Relaxed structures from a DFT study of one Mn atom on free-standing monolayer 1H-MoTe2 with one Mo vacancy

They can include metastable forms and reference structures, such as a clean host or a free molecule. Learned potentials proposed many of the starting structures, and made any amorphous part.

A slab (MnMo20Te42, net moment 7 μB), relaxed in r2SCAN+rVV10:
63
Lattice="15.928 3.0653 0 -10.6187 12.2614 0 0 0 18" pbc="T T F"
Te 7.039 2.024 6.532
Te -1.768 5.139 6.451
Te 1.764 5.131 6.513
Te 5.306 5.096 6.509
Te 8.842 5.081 6.519
Te 12.397 5.069 6.539
Te -7.056 8.157 6.5
Te -3.547 8.153 6.523
Te -0.015 8.16 6.507
Te 3.553 8.176 6.514
Te 7.097 8.164 6.519
Te 10.638 8.151 6.504
Te -5.291 11.197 6.482
Te -1.786 11.225 6.516
Te 1.741 11.218 6.486
Te 5.323 11.248 6.503
Te -0.062 14.257 6.455
Te 3.509 2.013 6.593
Te -0.005 2.064 6.551
Te -8.872 11.267 6.687
Te 3.54 14.323 6.661
Mo 8.837 3.016 8.308
Mo 12.228 2.98 8.313
Mo 5.304 3.093 8.338
Mo -1.811 3.2 8.295
Mo 1.782 3.167 8.348
Mo -3.517 6.101 8.313
Mo -0.04 6.126 8.316
Mo 3.567 6.138 8.316
Mo 7.07 6.112 8.312
Mo 10.61 6.118 8.304
Mo -5.311 9.186 8.322
Mo -1.775 9.183 8.307
Mo 1.75 9.175 8.303
Mo 5.325 9.208 8.304
Mo 8.887 9.183 8.308
Mo 3.501 12.147 8.311
Mo -3.56 12.225 8.321
Mo 7.12 12.166 8.329
Mo -0.011 12.26 8.304
Mo -6.933 12.181 8.364
Te -0.06 1.762 9.833
Te 3.453 14.251 10.022
Te 3.564 2.005 10.117
Te 7.075 2.022 10.11
Te 5.325 5.125 10.134
Te 8.85 5.082 10.093
Te 12.387 5.073 10.067
Te 1.766 5.233 10.125
Te -7.044 8.132 10.138
Te -3.533 8.146 10.103
Te 10.634 8.145 10.109
Te -0.02 8.186 10.107
Te 3.558 8.202 10.095
Te 7.097 8.169 10.092
Te -8.798 11.181 10.061
Te -1.77 11.222 10.103
Te 1.732 11.207 10.123
Te 5.31 11.229 10.122
Te -1.772 5.118 10.169
Te -5.239 11.169 10.187
Te -0.067 14.252 10.16
Mn 1.465 2.988 11.549

A slab (MnMo20Te42, net moment 5 μB), relaxed in r2SCAN+rVV10:
63
Lattice="15.928 3.0653 0 -10.6187 12.2614 0 0 0 18" pbc="T T F"
Te 3.329 14.209 6.434
Te -1.771 5.187 6.54
Te 1.706 11.178 6.498
Te -0.146 14.255 6.458
Te 7.015 2.031 6.617
Te 1.759 5.087 6.616
Te 5.285 5.092 6.636
Te 8.824 5.097 6.576
Te 12.407 5.133 6.56
Te -3.561 8.19 6.645
Te 0.003 8.157 6.621
Te 3.555 8.186 6.613
Te 7.087 8.182 6.625
Te 10.624 8.196 6.602
Te -1.806 11.216 6.594
Te -0.029 2.014 6.732
Te 3.508 1.978 6.707
Te -7.053 8.2 6.65
Te -5.359 11.233 6.702
Te 5.411 11.301 6.704
Te -9.015 11.341 7.068
Mo 12.149 3.008 8.255
Mo 3.393 12.164 8.304
Mo -0.003 12.264 8.347
Mo 8.828 3.038 8.374
Mo -1.779 3.225 8.36
Mo -3.512 6.126 8.413
Mo -0.014 6.106 8.413
Mo 3.515 6.149 8.417
Mo 7.087 6.121 8.401
Mo 10.602 6.126 8.354
Mo -1.762 9.191 8.411
Mo 1.772 9.21 8.4
Mo 5.315 9.17 8.427
Mo 8.875 9.2 8.427
Mo -3.522 12.257 8.425
Mo 1.824 3.123 8.482
Mo 5.288 3.056 8.453
Mo -5.31 9.177 8.492
Mo 7.272 12.221 8.572
Mo -6.997 12.265 8.591
Te 3.71 14.523 9.62
Te -0.007 2.036 10.1
Te 12.4 5.071 10.08
Te 7.094 2.049 10.215
Te 5.309 5.133 10.206
Te 8.865 5.088 10.172
Te 7.097 8.15 10.208
Te 10.647 8.124 10.191
Te -3.493 8.151 10.232
Te 0.014 8.173 10.196
Te 3.525 8.18 10.216
Te -1.727 11.241 10.188
Te 1.733 11.265 10.199
Te 5.269 11.262 10.164
Te -0.027 14.278 10.188
Te 3.557 2.092 10.315
Te -1.761 5.125 10.258
Te 1.764 5.157 10.251
Te -6.969 8.06 10.346
Te -5.173 11.219 10.304
Te -8.466 11.086 10.661
Mn 5.088 13.575 11.566

A slab (MnMo20Te42, net moment 3 μB), relaxed in r2SCAN+rVV10:
63
Lattice="15.928 3.0653 0 -10.6187 12.2614 0 0 0 18" pbc="T T F"
Te 3.558 2.053 7.206
Te 7.091 2.054 7.196
Te 10.626 2.057 7.185
Te -1.751 5.138 7.182
Te 1.782 5.132 7.172
Te 5.32 5.122 7.21
Te 8.857 5.116 7.216
Te 12.372 5.146 7.175
Te -7.022 8.174 7.181
Te -3.508 8.194 7.199
Te 0.028 8.185 7.217
Te 3.562 8.191 7.211
Te 7.105 8.19 7.202
Te 10.646 8.195 7.21
Te -5.251 11.239 7.177
Te -1.734 11.262 7.214
Te 1.785 11.257 7.171
Te 5.336 11.257 7.207
Te -0.008 2.021 7.3
Te -8.793 11.237 7.254
Te 3.582 14.367 7.301
Mo -1.86 3.14 9
Mo 1.824 3.144 9
Mo 5.33 3.071 9
Mo 8.856 3.05 9
Mo 12.305 3.15 9
Mo 0.028 6.118 9
Mo 3.533 6.138 9
Mo 10.635 6.148 9
Mo -3.5 6.162 9
Mo 7.089 6.154 9
Mo -5.279 9.215 9
Mo -1.749 9.212 9
Mo 1.796 9.236 9
Mo 5.341 9.211 9
Mo 8.876 9.218 9
Mn -10.506 12.227 9
Mo 3.524 12.218 9
Mo 7.157 12.211 9
Mo -6.968 12.26 9
Mo -3.521 12.278 9
Mo 0.054 12.286 9
Te -0.009 2.021 10.7
Te -8.793 11.237 10.746
Te 3.582 14.367 10.699
Te 3.558 2.053 10.794
Te 7.091 2.054 10.804
Te 10.626 2.056 10.816
Te -1.751 5.138 10.818
Te 1.782 5.132 10.828
Te 5.32 5.123 10.79
Te 8.857 5.116 10.784
Te 12.372 5.146 10.825
Te -7.022 8.174 10.818
Te -3.508 8.194 10.8
Te 0.028 8.185 10.783
Te 3.562 8.191 10.789
Te 7.105 8.19 10.798
Te 10.646 8.195 10.79
Te -5.251 11.239 10.823
Te -1.734 11.262 10.786
Te 1.785 11.257 10.829
Te 5.336 11.257 10.793

A slab (MnMo20Te42, net moment 3 μB), relaxed in r2SCAN+rVV10:
63
Lattice="15.928 3.0653 0 -10.6187 12.2614 0 0 0 18" pbc="T T F"
Te 3.535 2.046 7.207
Te 7.076 2.043 7.211
Te -1.776 5.147 7.177
Te 1.765 5.148 7.182
Te 5.306 5.112 7.202
Te 8.855 5.099 7.21
Te 12.394 5.108 7.206
Te -3.554 8.182 7.214
Te -0.01 8.18 7.2
Te 3.531 8.176 7.21
Te 7.092 8.166 7.216
Te 10.626 8.167 7.196
Te -5.309 11.232 7.171
Te -1.77 11.246 7.217
Te 1.758 11.229 7.182
Te 5.309 11.194 7.175
Te 8.856 11.228 7.185
Te -0.003 14.292 7.172
Te -0.001 2.082 7.253
Te -8.901 11.234 7.3
Te 3.588 14.297 7.3
Mn -0.003 0.104 9
Mo 8.869 3.044 9
Mo -1.8 3.149 9
Mo 1.798 3.147 9
Mo 5.304 3.074 9
Mo 12.318 3.06 9
Mo -3.541 6.126 9
Mo -0.009 6.136 9
Mo 3.53 6.132 9
Mo 7.078 6.116 9
Mo 10.626 6.132 9
Mo -5.335 9.218 9
Mo -1.772 9.193 9
Mo 1.745 9.203 9
Mo 5.308 9.189 9
Mo 8.881 9.198 9
Mo 3.543 12.134 9
Mo 7.07 12.136 9
Mo -7.011 12.258 9
Mo -3.564 12.252 9
Mo 0.019 12.28 9
Te -0.001 2.082 10.746
Te -8.901 11.234 10.7
Te 3.588 14.297 10.7
Te 3.535 2.046 10.793
Te 7.076 2.043 10.789
Te -1.776 5.146 10.823
Te 1.764 5.148 10.818
Te 5.306 5.112 10.798
Te 8.855 5.099 10.79
Te 12.394 5.108 10.794
Te -3.554 8.182 10.786
Te -0.01 8.18 10.8
Te 3.531 8.176 10.79
Te 7.092 8.166 10.784
Te 10.626 8.167 10.804
Te -5.309 11.232 10.829
Te -1.77 11.246 10.783
Te 1.758 11.229 10.818
Te 5.309 11.194 10.825
Te 8.856 11.228 10.815
Te -0.002 14.292 10.828

A slab (MnMo20Te42, net moment 1 μB), relaxed in r2SCAN+rVV10:
63
Lattice="15.928 3.0653 0 -10.6187 12.2614 0 0 0 18" pbc="T T F"
Te -0.042 2.198 6.457
Te 8.814 5.1 6.533
Te 12.344 5.103 6.458
Te -1.804 5.205 6.456
Te 1.78 5.172 6.464
Te -0.003 8.2 6.54
Te 10.611 8.193 6.525
Te 1.78 11.253 6.52
Te -0.031 14.286 6.501
Te 3.519 1.946 6.65
Te 7.052 2.034 6.55
Te 5.288 5.103 6.555
Te -7.087 8.2 6.623
Te -3.564 8.211 6.555
Te 3.557 8.207 6.567
Te 7.07 8.191 6.557
Te -5.325 11.22 6.605
Te -1.77 11.253 6.562
Te 5.356 11.291 6.656
Te 3.589 14.337 6.673
Te -9.017 11.322 6.982
Mo -1.885 3.183 8.228
Mo 8.842 3.044 8.33
Mo 12.298 3.086 8.3
Mo 1.755 3.212 8.286
Mo -0.004 6.118 8.303
Mo 3.508 6.138 8.341
Mo 7.062 6.141 8.34
Mo 10.615 6.125 8.295
Mo -3.534 6.157 8.326
Mo -1.774 9.197 8.343
Mo 1.759 9.22 8.343
Mo 0.031 12.275 8.339
Mo 5.329 3.081 8.365
Mo -5.281 9.192 8.42
Mo 5.323 9.195 8.388
Mo 8.868 9.167 8.357
Mo 3.475 12.19 8.402
Mo -3.532 12.266 8.369
Mo -6.975 12.144 8.509
Mo 7.154 12.189 8.519
Te -0.108 1.85 9.74
Te 10.616 2.045 10.146
Te 3.519 2.081 10.126
Te -1.77 5.115 10.113
Te 5.3 5.141 10.14
Te 8.852 5.108 10.107
Te 12.374 5.121 10.084
Te 10.649 8.138 10.121
Te -0.003 8.159 10.116
Te 3.52 8.173 10.144
Te -1.735 11.244 10.135
Te 3.538 14.31 10.054
Te 7.097 2.056 10.157
Te 1.731 5.138 10.156
Te -3.495 8.152 10.17
Te 7.093 8.158 10.162
Te 8.948 11.12 10.237
Te 1.723 11.217 10.196
Te 5.277 11.21 10.218
Te -5.174 11.203 10.263
Te -8.531 10.968 10.601
Mn 1.485 1.038 11.544

A slab (Mo20Te42, net moment 2 μB), relaxed in r2SCAN+rVV10:
62
Lattice="15.928 3.0653 0 -10.6187 12.2614 0 0 0 18" pbc="T T F"
Te -1.736 5.161 7.134
Te 1.782 5.163 7.139
Te -0.039 14.293 7.147
Te 3.565 2.048 7.212
Te 7.085 2.055 7.202
Te 5.314 5.138 7.209
Te 8.856 5.119 7.209
Te 12.397 5.113 7.216
Te -7.021 8.186 7.17
Te -3.513 8.185 7.21
Te 0.027 8.18 7.218
Te 3.568 8.208 7.207
Te 7.112 8.205 7.212
Te 10.657 8.187 7.204
Te -5.232 11.229 7.15
Te -1.739 11.251 7.207
Te 1.765 11.252 7.168
Te 5.335 11.282 7.202
Te -8.793 11.276 7.329
Te 3.531 14.351 7.333
Te 0.016 1.921 7.5
Mo 12.234 3.046 8.999
Mo 5.329 3.089 9
Mo 8.86 3.054 8.999
Mo -1.839 3.245 9.001
Mo 1.878 3.241 9.001
Mo -3.482 6.135 9
Mo 0.023 6.1 9
Mo 10.624 6.147 9
Mo 3.522 6.158 8.999
Mo 7.09 6.153 8.999
Mo -5.291 9.229 8.999
Mo -1.746 9.209 8.999
Mo 1.792 9.231 8.999
Mo 5.338 9.235 8.999
Mo 8.904 9.231 8.999
Mo -6.89 12.246 9
Mo 3.501 12.201 8.998
Mo 7.166 12.197 8.999
Mo -3.517 12.262 8.999
Mo 0.032 12.295 8.999
Te 0.016 1.923 10.505
Te -8.792 11.276 10.671
Te 3.531 14.351 10.664
Te 3.566 2.048 10.788
Te 7.085 2.055 10.797
Te 5.314 5.138 10.79
Te 8.855 5.119 10.79
Te 12.396 5.112 10.784
Te -7.021 8.185 10.829
Te -3.513 8.185 10.789
Te 0.027 8.181 10.78
Te 3.568 8.209 10.792
Te 7.112 8.205 10.787
Te 10.657 8.187 10.794
Te -5.231 11.229 10.849
Te -1.738 11.251 10.791
Te 1.765 11.253 10.83
Te 5.334 11.282 10.795
Te -1.736 5.162 10.866
Te 1.782 5.164 10.861
Te -0.039 14.292 10.851
